Relaxed structures from a DFT study of the Al adatom on Al-terminated L12 Al3Zr(110)

They can include metastable forms and reference structures, such as a clean host or a free molecule. Learned potentials proposed many of the starting structures, and made any amorphous part.

The clean face (11 Al and 3 Zr atoms), relaxed in r2SCAN with the first 6 atoms held:
14
Lattice="4.0863 0 0 0 5.7789 0 0 0 24" pbc="T T F"
Al 2.043 1.445 6.5
Al 2.043 4.334 6.5
Zr 0 0 7.945
Al 0 2.889 7.945
Al 2.043 1.445 9.389
Al 2.043 4.334 9.389
Al 0 0 10.838
Zr 0 2.889 10.879
Al 2.043 1.466 12.336
Al 2.043 4.313 12.336
Zr 0 0 13.684
Al 0 2.889 13.956
Al 2.043 1.496 15.165
Al 2.043 4.282 15.165

A slab (66 Al and 18 Zr atoms), relaxed in r2SCAN with the first 36 atoms held:
84
Lattice="12.259 0 0 0 11.5579 0 0 0 24" pbc="T T F"
Al 2.043 1.445 6.5
Al 6.13 1.445 6.5
Al 10.216 1.445 6.5
Al 2.043 4.334 6.5
Al 6.13 4.334 6.5
Al 10.216 4.334 6.5
Al 2.043 7.224 6.5
Al 6.13 7.224 6.5
Al 10.216 7.224 6.5
Al 2.043 10.113 6.5
Al 6.13 10.113 6.5
Al 10.216 10.113 6.5
Zr 0 0 7.945
Zr 4.086 0 7.945
Zr 8.173 0 7.945
Al 0 2.889 7.945
Al 4.086 2.889 7.945
Al 8.173 2.889 7.945
Zr 0 5.779 7.945
Zr 4.086 5.779 7.945
Zr 8.173 5.779 7.945
Al 0 8.668 7.945
Al 4.086 8.668 7.945
Al 8.173 8.668 7.945
Al 2.043 1.445 9.389
Al 6.13 1.445 9.389
Al 10.216 1.445 9.389
Al 2.043 4.334 9.389
Al 6.13 4.334 9.389
Al 10.216 4.334 9.389
Al 2.043 7.224 9.389
Al 6.13 7.224 9.389
Al 10.216 7.224 9.389
Al 2.043 10.113 9.389
Al 6.13 10.113 9.389
Al 10.216 10.113 9.389
Al 0 0 10.836
Al 4.086 0 10.836
Al 8.173 0 10.836
Al 0 5.779 10.836
Al 4.086 5.779 10.836
Al 8.173 5.779 10.836
Zr 0 2.889 10.879
Zr 4.086 2.889 10.879
Zr 8.173 2.889 10.879
Zr 0 8.668 10.879
Zr 4.086 8.668 10.879
Zr 8.173 8.668 10.879
Al 2.043 1.465 12.331
Al 6.13 1.465 12.331
Al 10.216 1.465 12.331
Al 2.043 4.314 12.331
Al 6.13 4.314 12.331
Al 10.216 4.314 12.331
Al 2.043 7.244 12.331
Al 6.13 7.244 12.331
Al 10.216 7.244 12.331
Al 2.043 10.093 12.331
Al 6.13 10.093 12.331
Al 10.216 10.093 12.331
Zr 0 0 13.681
Zr 4.086 0 13.681
Zr 8.173 0 13.681
Zr 0 5.779 13.681
Zr 4.086 5.779 13.681
Zr 8.173 5.779 13.681
Al 0 2.889 13.957
Al 4.086 2.889 13.957
Al 8.173 2.889 13.957
Al 0 8.668 13.957
Al 4.086 8.668 13.957
Al 8.173 8.668 13.957
Al 2.043 1.493 15.154
Al 6.13 1.493 15.154
Al 10.216 1.493 15.154
Al 2.043 4.285 15.154
Al 6.13 4.285 15.154
Al 10.216 4.285 15.154
Al 2.043 7.272 15.154
Al 6.13 7.272 15.154
Al 10.216 7.272 15.154
Al 2.043 10.064 15.154
Al 6.13 10.064 15.154
Al 10.216 10.064 15.154

A slab (67 Al and 18 Zr atoms), relaxed in r2SCAN with the first 36 atoms held:
85
Lattice="12.259 0 0 0 11.5579 0 0 0 24" pbc="T T F"
Al 2.043 1.445 6.5
Al 6.13 1.445 6.5
Al 10.216 1.445 6.5
Al 2.043 4.334 6.5
Al 6.13 4.334 6.5
Al 10.216 4.334 6.5
Al 2.043 7.224 6.5
Al 6.13 7.224 6.5
Al 10.216 7.224 6.5
Al 2.043 10.113 6.5
Al 6.13 10.113 6.5
Al 10.216 10.113 6.5
Zr 0 0 7.945
Zr 4.086 0 7.945
Zr 8.173 0 7.945
Al 0 2.889 7.945
Al 4.086 2.889 7.945
Al 8.173 2.889 7.945
Zr 0 5.779 7.945
Zr 4.086 5.779 7.945
Zr 8.173 5.779 7.945
Al 0 8.668 7.945
Al 4.086 8.668 7.945
Al 8.173 8.668 7.945
Al 2.043 1.445 9.389
Al 6.13 1.445 9.389
Al 10.216 1.445 9.389
Al 2.043 4.334 9.389
Al 6.13 4.334 9.389
Al 10.216 4.334 9.389
Al 2.043 7.224 9.389
Al 6.13 7.224 9.389
Al 10.216 7.224 9.389
Al 2.043 10.113 9.389
Al 6.13 10.113 9.389
Al 10.216 10.113 9.389
Al 4.086 0.009 10.829
Al 8.179 0.003 10.841
Al 12.252 0.003 10.841
Al 4.086 5.77 10.829
Al 8.179 5.776 10.841
Al 12.252 5.776 10.841
Zr 4.086 8.668 10.849
Zr 0 2.889 10.877
Zr 4.086 2.89 10.882
Zr 8.172 2.889 10.877
Zr 8.174 8.668 10.897
Zr 12.257 8.668 10.897
Al 2.047 1.47 12.34
Al 6.126 1.47 12.34
Al 10.216 1.471 12.342
Al 2.046 4.309 12.34
Al 6.126 4.31 12.34
Al 10.216 4.307 12.342
Al 2.042 7.23 12.307
Al 6.131 7.23 12.307
Al 10.216 7.238 12.344
Al 2.042 10.106 12.306
Al 6.131 10.106 12.306
Al 10.216 10.099 12.344
Zr 8.159 -0.001 13.7
Zr 0.013 5.779 13.7
Zr 4.086 5.785 13.69
Zr 8.16 5.779 13.7
Al 4.086 8.668 13.656
Zr 0.014 11.557 13.7
Zr 4.086 11.552 13.69
Al 4.086 2.89 13.948
Al 8.175 2.889 13.947
Al 12.257 2.889 13.947
Al 0.019 8.668 13.957
Al 8.154 8.668 13.958
Al 2.039 1.518 15.169
Al 6.134 1.517 15.169
Al 10.216 1.494 15.158
Al 2.039 4.263 15.169
Al 6.134 4.263 15.169
Al 10.216 4.284 15.159
Al 2.038 7.25 15.162
Al 6.135 7.249 15.162
Al 10.216 7.273 15.162
Al 2.04 10.083 15.163
Al 6.133 10.084 15.163
Al 10.216 10.064 15.162
Al 4.087 8.66 16.309

A slab (67 Al and 18 Zr atoms), relaxed in r2SCAN with the first 36 atoms held:
85
Lattice="12.259 0 0 0 11.5579 0 0 0 24" pbc="T T F"
Al 2.043 1.445 6.5
Al 6.13 1.445 6.5
Al 10.216 1.445 6.5
Al 2.043 4.334 6.5
Al 6.13 4.334 6.5
Al 10.216 4.334 6.5
Al 2.043 7.224 6.5
Al 6.13 7.224 6.5
Al 10.216 7.224 6.5
Al 2.043 10.113 6.5
Al 6.13 10.113 6.5
Al 10.216 10.113 6.5
Zr 0 0 7.945
Zr 4.086 0 7.945
Zr 8.173 0 7.945
Al 0 2.889 7.945
Al 4.086 2.889 7.945
Al 8.173 2.889 7.945
Zr 0 5.779 7.945
Zr 4.086 5.779 7.945
Zr 8.173 5.779 7.945
Al 0 8.668 7.945
Al 4.086 8.668 7.945
Al 8.173 8.668 7.945
Al 2.043 1.445 9.389
Al 6.13 1.445 9.389
Al 10.216 1.445 9.389
Al 2.043 4.334 9.389
Al 6.13 4.334 9.389
Al 10.216 4.334 9.389
Al 2.043 7.224 9.389
Al 6.13 7.224 9.389
Al 10.216 7.224 9.389
Al 2.043 10.113 9.389
Al 6.13 10.113 9.389
Al 10.216 10.113 9.389
Al 0 0 10.829
Al 4.092 0 10.844
Al 8.167 0 10.844
Al 0 5.779 10.795
Al 4.108 5.779 10.841
Al 8.151 5.779 10.841
Zr 0 2.888 10.873
Zr 4.09 2.886 10.886
Zr 8.169 2.886 10.886
Zr 0 8.67 10.872
Zr 4.09 8.672 10.885
Zr 8.169 8.672 10.885
Al 2.041 1.456 12.32
Al 6.13 1.467 12.35
Al 10.218 1.456 12.32
Al 2.055 4.306 12.337
Al 6.13 4.315 12.333
Al 10.204 4.306 12.337
Al 6.13 7.244 12.334
Al 2.055 7.253 12.337
Al 10.204 7.253 12.337
Al 2.041 10.101 12.321
Al 10.218 10.101 12.321
Al 6.13 10.091 12.35
Zr 0 5.779 13.54
Zr 0 0 13.669
Zr 4.072 0 13.7
Zr 8.187 0 13.699
Zr 4.072 5.779 13.697
Zr 8.188 5.779 13.697
Al 0 2.909 13.896
Al 0 8.649 13.895
Al 4.072 2.897 13.98
Al 8.187 2.897 13.98
Al 4.071 8.661 13.979
Al 8.188 8.661 13.979
Al 2.018 1.506 15.146
Al 10.241 1.506 15.146
Al 6.13 4.292 15.149
Al 6.13 7.267 15.149
Al 2.017 10.051 15.146
Al 10.242 10.051 15.146
Al 6.13 1.492 15.155
Al 2.007 4.327 15.248
Al 10.252 4.327 15.249
Al 2.006 7.231 15.248
Al 10.253 7.231 15.248
Al 6.13 10.066 15.156
Al 0 5.78 16.52

A slab (67 Al and 18 Zr atoms), relaxed in r2SCAN with the first 36 atoms held:
85
Lattice="12.259 0 0 0 11.5579 0 0 0 24" pbc="T T F"
Al 2.043 1.445 6.5
Al 6.13 1.445 6.5
Al 10.216 1.445 6.5
Al 2.043 4.334 6.5
Al 6.13 4.334 6.5
Al 10.216 4.334 6.5
Al 2.043 7.224 6.5
Al 6.13 7.224 6.5
Al 10.216 7.224 6.5
Al 2.043 10.113 6.5
Al 6.13 10.113 6.5
Al 10.216 10.113 6.5
Zr 0 0 7.945
Zr 4.086 0 7.945
Zr 8.173 0 7.945
Al 0 2.889 7.945
Al 4.086 2.889 7.945
Al 8.173 2.889 7.945
Zr 0 5.779 7.945
Zr 4.086 5.779 7.945
Zr 8.173 5.779 7.945
Al 0 8.668 7.945
Al 4.086 8.668 7.945
Al 8.173 8.668 7.945
Al 2.043 1.445 9.389
Al 6.13 1.445 9.389
Al 10.216 1.445 9.389
Al 2.043 4.334 9.389
Al 6.13 4.334 9.389
Al 10.216 4.334 9.389
Al 2.043 7.224 9.389
Al 6.13 7.224 9.389
Al 10.216 7.224 9.389
Al 2.043 10.113 9.389
Al 6.13 10.113 9.389
Al 10.216 10.113 9.389
Al 4.086 0 10.829
Al 8.178 0 10.844
Al 12.254 0 10.844
Al 4.086 5.779 10.796
Al 8.195 5.779 10.841
Al 12.237 5.779 10.841
Zr 4.086 2.888 10.872
Zr 8.176 2.886 10.885
Zr 12.256 2.886 10.885
Zr 4.086 8.67 10.872
Zr 8.176 8.672 10.886
Zr 12.256 8.672 10.886
Al 2.046 1.457 12.321
Al 6.127 1.457 12.32
Al 10.216 1.467 12.35
Al 2.031 4.305 12.337
Al 6.142 4.305 12.337
Al 10.216 4.314 12.333
Al 10.216 7.243 12.333
Al 2.031 7.253 12.337
Al 6.142 7.253 12.338
Al 2.045 10.101 12.321
Al 6.127 10.101 12.32
Al 10.216 10.091 12.35
Zr 4.087 5.779 13.54
Zr 0.014 0 13.699
Zr 4.086 0 13.669
Zr 8.158 0 13.699
Zr 0.015 5.779 13.697
Zr 8.158 5.779 13.697
Al 4.087 2.909 13.896
Al 4.086 8.648 13.895
Al 0.015 2.897 13.98
Al 8.158 2.897 13.979
Al 0.015 8.661 13.979
Al 8.158 8.661 13.98
Al 2.069 1.506 15.146
Al 6.104 1.506 15.146
Al 10.216 4.292 15.149
Al 10.216 7.266 15.149
Al 2.069 10.051 15.146
Al 6.104 10.051 15.146
Al 10.216 1.492 15.155
Al 2.079 4.327 15.248
Al 6.094 4.326 15.248
Al 2.08 7.231 15.248
Al 6.092 7.231 15.249
Al 10.216 10.066 15.155
Al 4.087 5.774 16.52

A slab (67 Al and 18 Zr atoms), relaxed in r2SCAN with the first 36 atoms held:
85
Lattice="12.259 0 0 0 11.5579 0 0 0 24" pbc="T T F"
Al 2.043 1.445 6.5
Al 6.13 1.445 6.5
Al 10.216 1.445 6.5
Al 2.043 4.334 6.5
Al 6.13 4.334 6.5
Al 10.216 4.334 6.5
Al 2.043 7.224 6.5
Al 6.13 7.224 6.5
Al 10.216 7.224 6.5
Al 2.043 10.113 6.5
Al 6.13 10.113 6.5
Al 10.216 10.113 6.5
Zr 0 0 7.945
Zr 4.086 0 7.945
Zr 8.173 0 7.945
Al 0 2.889 7.945
Al 4.086 2.889 7.945
Al 8.173 2.889 7.945
Zr 0 5.779 7.945
Zr 4.086 5.779 7.945
Zr 8.173 5.779 7.945
Al 0 8.668 7.945
Al 4.086 8.668 7.945
Al 8.173 8.668 7.945
Al 2.043 1.445 9.389
Al 6.13 1.445 9.389
Al 10.216 1.445 9.389
Al 2.043 4.334 9.389
Al 6.13 4.334 9.389
Al 10.216 4.334 9.389
Al 2.043 7.224 9.389
Al 6.13 7.224 9.389
Al 10.216 7.224 9.389
Al 2.043 10.113 9.389
Al 6.13 10.113 9.389
Al 10.216 10.113 9.389
Zr 4.087 2.891 10.849
Al 4.086 5.788 10.83
Al 8.179 5.782 10.842
Al 12.253 5.782 10.842
Al 4.087 11.549 10.829
Al 8.179 11.555 10.84
Al 12.253 11.555 10.841
Zr 8.175 2.89 10.896
Zr 12.257 2.89 10.897
Zr 0.001 8.669 10.877
Zr 4.087 8.669 10.882
Zr 8.172 8.669 10.877
Al 2.042 1.453 12.306
Al 6.131 1.452 12.305
Al 10.216 1.459 12.343
Al 2.042 4.327 12.308
Al 6.131 4.327 12.308
Al 10.216 4.321 12.345
Al 2.047 7.249 12.341
Al 6.126 7.248 12.341
Al 10.216 7.252 12.343
Al 2.047 10.088 12.34
Al 6.126 10.089 12.339
Al 10.216 10.086 12.342
Zr 0.013 0.001 13.698
Zr 4.087 0.006 13.689
Zr 8.16 0.002 13.697
Al 4.087 2.889 13.656
Zr 0.013 5.778 13.702
Zr 4.087 5.773 13.693
Zr 8.159 5.779 13.701
Al 4.087 8.67 13.949
Al 8.175 8.67 13.946
Al 12.257 8.669 13.947
Al 0.019 2.889 13.958
Al 8.153 2.889 13.956
Al 2.04 1.472 15.162
Al 6.134 1.472 15.161
Al 10.216 1.493 15.162
Al 2.039 4.306 15.164
Al 6.135 4.306 15.164
Al 10.214 4.283 15.163
Al 2.039 7.297 15.169
Al 6.135 7.297 15.169
Al 10.216 7.276 15.16
Al 2.038 10.043 15.168
Al 6.135 10.044 15.167
Al 10.216 10.065 15.157
Al 4.087 2.891 16.309

A slab (67 Al and 18 Zr atoms), relaxed in r2SCAN with the first 36 atoms held:
85
Lattice="12.259 0 0 0 11.5579 0 0 0 24" pbc="T T F"
Al 2.043 1.445 6.5
Al 6.13 1.445 6.5
Al 10.216 1.445 6.5
Al 2.043 4.334 6.5
Al 6.13 4.334 6.5
Al 10.216 4.334 6.5
Al 2.043 7.224 6.5
Al 6.13 7.224 6.5
Al 10.216 7.224 6.5
Al 2.043 10.113 6.5
Al 6.13 10.113 6.5
Al 10.216 10.113 6.5
Zr 0 0 7.945
Zr 4.086 0 7.945
Zr 8.173 0 7.945
Al 0 2.889 7.945
Al 4.086 2.889 7.945
Al 8.173 2.889 7.945
Zr 0 5.779 7.945
Zr 4.086 5.779 7.945
Zr 8.173 5.779 7.945
Al 0 8.668 7.945
Al 4.086 8.668 7.945
Al 8.173 8.668 7.945
Al 2.043 1.445 9.389
Al 6.13 1.445 9.389
Al 10.216 1.445 9.389
Al 2.043 4.334 9.389
Al 6.13 4.334 9.389
Al 10.216 4.334 9.389
Al 2.043 7.224 9.389
Al 6.13 7.224 9.389
Al 10.216 7.224 9.389
Al 2.043 10.113 9.389
Al 6.13 10.113 9.389
Al 10.216 10.113 9.389
Zr 0 2.89 10.849
Al 0 5.788 10.83
Al 4.093 5.782 10.842
Al 8.166 5.782 10.841
Al 0 11.549 10.829
Al 4.093 11.555 10.841
Al 8.166 11.555 10.841
Zr 4.088 2.889 10.897
Zr 8.171 2.889 10.897
Zr 0 8.668 10.883
Zr 4.086 8.668 10.877
Zr 8.173 8.668 10.877
Al 2.044 1.452 12.307
Al 6.13 1.459 12.344
Al 10.215 1.452 12.306
Al 2.044 4.327 12.307
Al 6.13 4.32 12.344
Al 10.215 4.327 12.307
Al 2.04 7.249 12.341
Al 10.219 7.248 12.341
Al 6.13 7.251 12.343
Al 2.04 10.088 12.34
Al 6.13 10.086 12.342
Al 10.219 10.088 12.34
Zr 0 0.006 13.69
Zr 4.073 0.001 13.699
Zr 8.186 0.001 13.699
Al 0 2.889 13.655
Zr 0 5.773 13.691
Zr 4.073 5.778 13.701
Zr 8.186 5.778 13.7
Al 0 8.669 13.95
Al 4.089 8.669 13.946
Al 8.17 8.669 13.946
Al 4.067 2.889 13.958
Al 8.191 2.889 13.957
Al 2.047 1.472 15.162
Al 6.129 1.493 15.163
Al 10.212 1.472 15.161
Al 2.047 4.305 15.162
Al 6.13 4.284 15.163
Al 10.212 4.305 15.162
Al 2.048 7.296 15.169
Al 6.13 7.274 15.159
Al 10.21 7.296 15.169
Al 2.049 10.042 15.168
Al 10.21 10.042 15.168
Al 6.13 10.064 15.159
Al 0 2.888 16.308
